Relaxed point defects in Sc2BeS4 (Pnma)

Each is one defect in a periodic cell, named by the atoms that it adds and removes. Nearby atoms may have rearranged, and its site needn't be the most stable one. Unless it was free, the lattice is the bulk crystal's, which may come from another functional.

Sc in place of one S atom (Be16S63Sc33, charge +2, atomic moments summing to 0.7 μB), loosely relaxed in r2SCAN:
112
Lattice="0 -7.3674 -11.7348 0 7.3674 -11.7348 12.6595 -7.3674 0" pbc="T T T"
Be 11.562 -5.532 -21.096
Sc 6.297 -3.692 -20.504
Be 1.126 -1.859 -19.981
S 11.817 -9.217 -19.163
S 2.126 -0.168 -19.151
S 5.179 -5.517 -19.127
S 2.095 -3.539 -19.104
S 8.407 -3.53 -19.054
S 8.417 -7.505 -19.033
S 11.532 -5.523 -19.015
S 5.466 -1.837 -18.976
Be 7.448 -1.861 -18.151
Sc 9.355 -5.522 -17.635
Sc 12.636 -3.687 -17.586
Sc 3.294 -1.857 -17.573
Sc 0.011 0.001 -17.629
Be 5.19 -5.497 -17.043
S 7.172 -5.508 -16.234
S 1.123 -1.837 -16.204
S 4.243 0.133 -16.177
S 10.565 -7.22 -16.109
S 4.23 -3.837 -16.131
S 10.554 -3.844 -16.096
S 7.449 -1.859 -16.066
S 0.844 1.835 -16.064
Be 11.537 -5.531 -15.239
Sc 6.289 -7.356 -14.795
Sc 9.68 -9.241 -14.747
Sc 6.331 -3.686 -14.658
Sc 9.634 -1.846 -14.682
Sc 3.021 1.796 -14.69
Sc 2.969 -5.515 -14.643
Sc 6.326 -0.021 -14.648
Be 1.102 -1.842 -14.118
S 8.474 -11.011 -13.262
S 11.789 -9.212 -13.286
S 11.799 -1.83 -13.278
S 2.057 -0.142 -13.25
S 5.19 1.841 -13.276
S 2.011 3.772 -13.282
S 2.14 -7.564 -13.214
S 5.162 -5.544 -13.17
S 2.084 -3.521 -13.231
S 8.405 -3.542 -13.154
S 8.411 -0.173 -13.152
S 11.542 -12.908 -13.13
S 5.47 -9.279 -13.109
S 8.377 -7.558 -13.127
S 11.514 -5.529 -13.149
S 5.467 -1.859 -13.101
Be 7.584 -9.492 -12.316
Be 7.435 -1.851 -12.275
Sc 3.193 5.317 -11.799
Sc 12.654 -11.052 -11.737
Sc 0.028 -7.37 -11.741
Sc 6.259 -7.367 -11.679
Sc 12.643 -7.369 -11.73
Sc 9.397 -5.475 -11.748
Sc 12.6 -3.691 -11.721
Sc 3.276 -1.789 -11.733
Sc 9.377 1.779 -11.721
Be 5.217 1.84 -11.188
Be 5.114 -5.232 -11.038
S 7.181 1.875 -10.355
S 7.173 -5.442 -10.317
S 1.108 -1.832 -10.33
S 4.239 0.17 -10.31
S 4.234 3.524 -10.304
S 1.152 5.515 -10.335
S 10.567 -11.217 -10.235
S 7.437 -9.201 -10.229
S 10.541 -7.209 -10.231
S 0.881 -5.529 -10.196
S 10.557 -3.831 -10.205
S 4.173 -3.704 -10.185
S 7.451 -1.834 -10.189
S 10.606 0.131 -10.22
S 0.831 1.843 -10.186
Be 11.534 -5.531 -9.347
Sc 9.675 -9.223 -8.809
Sc 9.632 -1.825 -8.796
Sc 6.33 0.029 -8.813
Sc 2.994 1.827 -8.782
Sc 2.993 -5.464 -8.749
Sc 6.31 -3.593 -8.712
Sc 6.341 -7.315 -8.646
Be 1.1 -1.829 -8.249
S 11.801 -9.207 -7.41
S 5.161 -5.493 -7.387
S 2.069 -3.524 -7.363
S 2.074 -0.154 -7.371
S 8.45 -7.538 -7.279
S 11.525 -5.525 -7.267
S 8.412 -3.52 -7.276
S 5.471 -1.78 -7.211
Be 7.452 -1.817 -6.419
Sc 12.648 -7.365 -5.86
Sc 9.367 -5.525 -5.876
Sc 0.013 3.684 -5.878
Sc 3.28 -1.835 -5.844
Be 5.192 -5.536 -5.303
S 7.173 -5.565 -4.511
S 1.117 -1.839 -4.457
S 4.231 -3.837 -4.436
S 10.586 -3.842 -4.366
S 4.196 0.179 -4.446
S 10.563 -7.214 -4.349
S 7.461 -1.851 -4.339
S 0.846 1.838 -4.309
Be 11.544 -5.54 -3.474
Sc 6.339 -3.755 -3.005
Be 1.092 -1.841 -2.381

Sc in place of one S atom (Be16S63Sc33, charge +4, atomic moments summing to 0.5 μB), loosely relaxed in r2SCAN:
112
Lattice="0 -7.3674 -11.7348 0 7.3674 -11.7348 12.6595 -7.3674 0" pbc="T T T"
Be 11.557 -5.547 -21.088
Sc 6.294 -3.708 -20.508
Be 1.126 -1.863 -19.986
S 11.817 -9.214 -19.176
S 2.131 -0.162 -19.156
S 5.171 -5.513 -19.123
S 2.103 -3.533 -19.108
S 8.414 -3.546 -19.073
S 8.413 -7.517 -19.032
S 11.541 -5.521 -19.01
S 5.478 -1.848 -18.958
Be 7.472 -1.896 -18.146
Sc 9.375 -5.535 -17.653
Sc 12.604 -3.68 -17.551
Sc 3.28 -1.864 -17.564
Sc 0 -0.007 -17.622
Be 5.169 -5.49 -17.049
S 7.169 -5.51 -16.259
S 1.12 -1.841 -16.203
S 4.242 0.111 -16.176
S 10.551 -7.234 -16.102
S 10.532 -3.856 -16.082
S 4.219 -3.843 -16.121
S 7.463 -1.849 -16.067
S 0.838 1.829 -16.064
Be 11.53 -5.544 -15.241
Sc 6.345 -7.411 -14.939
Sc 9.71 -9.266 -14.729
Sc 6.354 -3.655 -14.715
Sc 9.646 -1.843 -14.665
Sc 3.014 1.775 -14.705
Sc 2.899 -5.499 -14.64
Sc 6.314 -0.036 -14.633
Be 1.104 -1.84 -14.119
S 11.792 -9.217 -13.28
S 11.798 -1.832 -13.267
S 5.182 1.833 -13.27
S 1.977 3.737 -13.311
S 8.466 -11.019 -13.248
S 2.165 -7.568 -13.193
S 5.172 -5.568 -13.188
S 11.524 -5.534 -13.151
S 2.095 -3.518 -13.223
S 2.056 -0.143 -13.249
S 11.545 -12.913 -13.121
S 5.468 -9.23 -13.116
S 8.325 -7.55 -13.134
S 8.392 -3.559 -13.146
S 5.466 -1.918 -13.072
S 8.4 -0.179 -13.142
Be 7.563 -9.509 -12.318
Be 7.447 -1.849 -12.262
Sc 9.438 -5.48 -11.764
Sc 3.162 5.235 -11.842
Sc 12.655 -11.055 -11.734
Sc 0.028 -7.38 -11.733
Sc 12.648 -7.373 -11.719
Sc 6.253 -7.334 -11.713
Sc 12.598 -3.69 -11.704
Sc 3.258 -1.764 -11.714
Sc 9.382 1.76 -11.711
Be 5.515 -4.622 -11.413
Be 5.217 1.832 -11.182
S 7.183 1.874 -10.357
S 7.128 -5.444 -10.343
S 1.11 -1.838 -10.318
S 4.237 0.167 -10.301
S 4.239 3.526 -10.308
S 1.172 5.508 -10.338
S 10.569 -11.23 -10.229
S 7.411 -9.144 -10.236
S 10.527 -7.215 -10.236
S 0.889 -5.534 -10.188
S 4.175 -3.769 -10.235
S 10.54 -3.841 -10.205
S 7.425 -1.862 -10.175
S 10.61 0.115 -10.211
S 0.824 1.842 -10.174
Be 11.524 -5.542 -9.343
Sc 9.707 -9.243 -8.824
Sc 9.625 -1.834 -8.791
Sc 6.329 0.036 -8.812
Sc 2.985 1.83 -8.78
Sc 6.264 -3.577 -8.653
Sc 2.858 -5.385 -8.629
Sc 6.422 -7.351 -8.517
Be 1.088 -1.787 -8.244
S 11.799 -9.203 -7.409
S 5.116 -5.529 -7.414
S 2.084 -0.144 -7.351
S 8.501 -7.567 -7.253
S 11.514 -5.527 -7.265
S 2.056 -3.481 -7.328
S 8.39 -3.549 -7.285
S 5.456 -1.765 -7.188
Be 7.456 -1.832 -6.436
Sc 12.643 -7.361 -5.857
Sc 0.01 3.691 -5.895
Sc 9.377 -5.52 -5.85
Sc 3.273 -1.818 -5.802
Be 5.177 -5.56 -5.306
S 7.159 -5.593 -4.515
S 4.235 -3.847 -4.443
S 10.586 -3.841 -4.358
S 7.49 -1.908 -4.352
S 1.11 -1.829 -4.441
S 4.191 0.188 -4.415
S 10.56 -7.215 -4.335
S 0.836 1.846 -4.308
Be 11.536 -5.543 -3.461
Sc 6.338 -3.793 -3
Be 1.085 -1.838 -2.373

Sc in place of one S atom (Be16S63Sc33, charge -2, atomic moments summing to 0.6 μB), relaxed in r2SCAN:
112
Lattice="0 -7.3674 -11.7348 0 7.3674 -11.7348 12.6595 -7.3674 0" pbc="T T T"
Be 11.521 -5.529 -21.091
Sc 6.324 -3.645 -20.532
Be 1.094 -1.861 -19.958
S 11.787 -9.224 -19.136
S 5.245 -5.526 -19.123
S 2.077 -3.541 -19.097
S 2.055 -0.17 -19.083
S 8.406 -7.555 -19.019
S 11.51 -5.529 -19.007
S 8.407 -3.502 -19.02
S 5.457 -1.787 -19.014
Be 7.416 -1.795 -18.174
Sc 12.651 -11.055 -17.556
Sc 12.635 -7.385 -17.594
Sc 9.332 -5.53 -17.622
Sc 12.636 -3.672 -17.594
Sc 3.316 -1.858 -17.58
Be 5.22 -5.527 -17.028
S 7.186 -5.53 -16.202
S 4.228 -3.829 -16.207
S 1.128 -1.84 -16.181
S 4.253 0.15 -16.17
S 10.567 -7.195 -16.078
S 10.567 -3.862 -16.08
S 7.442 -1.851 -16.09
S 0.915 1.839 -16.125
Be 11.623 -5.528 -15.286
Sc 6.291 -7.36 -14.657
Sc 3.073 -5.525 -14.665
Sc 6.293 -3.698 -14.658
Sc 9.572 -1.911 -14.651
Sc 6.337 -0.026 -14.661
Sc 9.573 -9.146 -14.65
Sc 3.055 1.84 -14.649
Be 1.105 -1.864 -14.101
S 11.803 -9.197 -13.284
S 11.803 -1.86 -13.285
S 2.14 -0.176 -13.269
S 5.225 1.841 -13.251
S 2.14 3.855 -13.269
S 2.071 -7.514 -13.236
S 5.072 -5.529 -13.177
S 11.835 -5.529 -13.231
S 2.072 -3.54 -13.236
S 11.507 -12.896 -13.135
S 8.42 -10.865 -13.132
S 5.467 -9.201 -13.088
S 8.404 -7.411 -13.091
S 8.407 -3.645 -13.091
S 5.468 -1.856 -13.089
S 8.42 -0.191 -13.132
Be 7.419 -9.205 -12.292
Be 7.421 -1.851 -12.292
Sc 7.151 -5.527 -11.917
Sc 12.646 -11.043 -11.746
Sc 3.275 -9.202 -11.717
Sc 9.855 -5.529 -11.739
Sc 3.277 -1.85 -11.715
Sc 0.094 -0.02 -11.731
Sc 12.645 -0.016 -11.746
Sc 9.35 1.838 -11.726
Sc 0.092 3.697 -11.731
Be 5.217 1.84 -11.164
Be 4.838 -5.528 -10.959
S 1.129 -1.865 -10.306
S 4.247 0.147 -10.304
S 7.181 1.84 -10.33
S 4.247 3.535 -10.305
S 1.128 5.543 -10.305
S 10.551 -11.198 -10.216
S 7.448 -9.132 -10.22
S 4.106 -7.268 -10.202
S 10.721 -7.26 -10.154
S 0.825 -5.529 -10.178
S 4.104 -3.788 -10.203
S 10.719 -3.799 -10.152
S 7.446 -1.924 -10.22
S 10.551 0.141 -10.216
S 0.94 1.839 -10.172
Be 11.654 -5.529 -9.316
Sc 6.305 -7.265 -8.856
Sc 6.302 -3.788 -8.855
Sc 9.625 -9.182 -8.807
Sc 9.622 -1.877 -8.807
Sc 6.323 -0.041 -8.796
Sc 3.062 1.843 -8.751
Sc 2.937 -5.529 -8.704
Be 1.097 -1.827 -8.224
S 11.789 -9.199 -7.401
S 5.179 -5.527 -7.375
S 2.078 -0.145 -7.364
S 8.399 -7.473 -7.324
S 8.398 -3.583 -7.322
S 2.058 -3.519 -7.347
S 5.456 -1.9 -7.277
S 11.551 -5.528 -7.24
Be 7.416 -1.893 -6.439
Sc 9.368 -5.53 -5.856
Sc 12.653 -7.366 -5.823
Sc 3.316 -1.827 -5.845
Be 5.231 -5.528 -5.293
S 7.195 -5.528 -4.462
S 4.226 0.144 -4.471
S 4.253 -3.837 -4.436
S 1.128 -1.848 -4.446
S 7.443 -1.838 -4.355
S 10.549 -7.236 -4.334
S 10.546 -3.821 -4.334
S 0.842 1.841 -4.29
Be 11.525 -5.528 -3.49
Sc 6.338 -3.661 -2.927
Be 1.105 -1.824 -2.366

Sc in place of one Be atom (Be15S64Sc33, charge +1), loosely relaxed in r2SCAN:
112
Lattice="0 -7.3674 -11.7348 0 7.3674 -11.7348 12.6595 -7.3674 0" pbc="T T T"
Be 11.558 -5.527 -21.096
Sc 6.336 -3.689 -20.559
Be 1.102 -1.853 -19.988
S 11.797 -9.2 -19.164
S 5.195 -5.527 -19.174
S 8.432 -7.511 -19.057
S 2.079 -3.527 -19.117
S 8.43 -3.543 -19.059
S 2.06 -0.165 -19.082
S 11.548 -5.528 -19.01
S 5.493 -1.886 -18.941
Be 7.481 -1.873 -18.159
Sc 9.37 -5.524 -17.651
Sc 12.633 -7.374 -17.577
Sc 12.634 -3.681 -17.577
Sc 3.29 -1.842 -17.579
Be 5.207 -5.526 -17.107
S 7.187 -5.526 -16.31
S 4.234 -3.831 -16.245
S 1.119 -1.859 -16.198
S 4.239 0.143 -16.152
S 10.552 -7.214 -16.092
S 10.555 -3.84 -16.092
S 7.498 -1.797 -16.087
S 0.845 1.84 -16.049
Be 11.535 -5.527 -15.23
Sc 6.368 -7.412 -14.805
Sc 2.948 -5.521 -14.786
Sc 6.368 -3.639 -14.806
Sc 9.653 -9.215 -14.659
Sc 9.652 -1.845 -14.66
Sc 3.016 1.841 -14.656
Sc 6.327 0.002 -14.644
Be 1.125 -1.859 -14.115
S 5.194 -5.526 -13.594
S 11.819 -9.219 -13.285
S 11.819 -1.833 -13.284
S 2.08 -0.155 -13.253
S 5.191 1.839 -13.259
S 2.079 3.835 -13.253
S 2.116 -7.501 -13.243
S 8.39 -7.495 -13.18
S 2.113 -3.552 -13.243
S 8.387 -3.56 -13.181
S 11.537 -12.894 -13.144
S 8.411 -10.881 -13.142
S 5.474 -9.161 -13.136
S 11.543 -5.527 -13.148
S 5.472 -1.892 -13.135
S 8.412 -0.175 -13.143
Be 7.436 -9.187 -12.29
Be 7.434 -1.868 -12.29
Sc 9.393 -5.523 -11.777
Sc 9.36 1.839 -11.761
Sc 3.293 -9.259 -11.742
Sc 0.013 -7.362 -11.738
Sc 0.012 -3.689 -11.738
Sc 3.291 -1.801 -11.741
Sc 0.002 -0.003 -11.737
Sc 0.002 3.684 -11.736
Sc 5.193 -5.529 -11.236
Be 5.215 1.84 -11.18
S 7.188 1.84 -10.366
S 1.127 -1.841 -10.337
S 4.241 0.154 -10.317
S 4.243 3.526 -10.316
S 1.128 5.524 -10.337
S 10.583 -11.213 -10.24
S 7.442 -9.179 -10.198
S 10.573 -7.221 -10.247
S 0.876 -5.525 -10.179
S 10.576 -3.832 -10.246
S 7.442 -1.875 -10.198
S 10.582 0.158 -10.238
S 0.846 1.841 -10.188
S 4.163 -7.381 -10.094
S 7.349 -5.529 -10.149
S 4.166 -3.674 -10.097
Be 11.534 -5.527 -9.369
Sc 9.643 -9.227 -8.846
Sc 9.644 -1.831 -8.844
Sc 6.336 0.003 -8.824
Sc 3.011 1.842 -8.799
Sc 6.366 -7.413 -8.648
Sc 2.954 -5.523 -8.638
Sc 6.366 -3.645 -8.65
Be 1.103 -1.833 -8.253
S 11.797 -9.222 -7.43
S 2.08 -0.158 -7.383
S 8.462 -7.545 -7.265
S 5.196 -5.528 -7.338
S 11.504 -5.528 -7.284
S 2.059 -3.521 -7.346
S 8.46 -3.51 -7.266
S 5.492 -1.802 -7.208
Be 7.48 -1.815 -6.425
Sc 12.636 -7.378 -5.9
Sc 12.636 -3.677 -5.901
Sc 9.358 -5.526 -5.849
Sc 3.289 -1.846 -5.843
Be 5.213 -5.527 -5.264
S 7.185 -5.527 -4.454
S 1.118 -1.826 -4.462
S 4.232 0.148 -4.51
S 10.569 -7.22 -4.353
S 4.241 -3.83 -4.416
S 10.571 -3.833 -4.354
S 7.497 -1.888 -4.352
S 0.813 1.841 -4.357
Be 11.522 -5.527 -3.489
Sc 6.327 -3.69 -2.908
Be 1.125 -1.827 -2.379
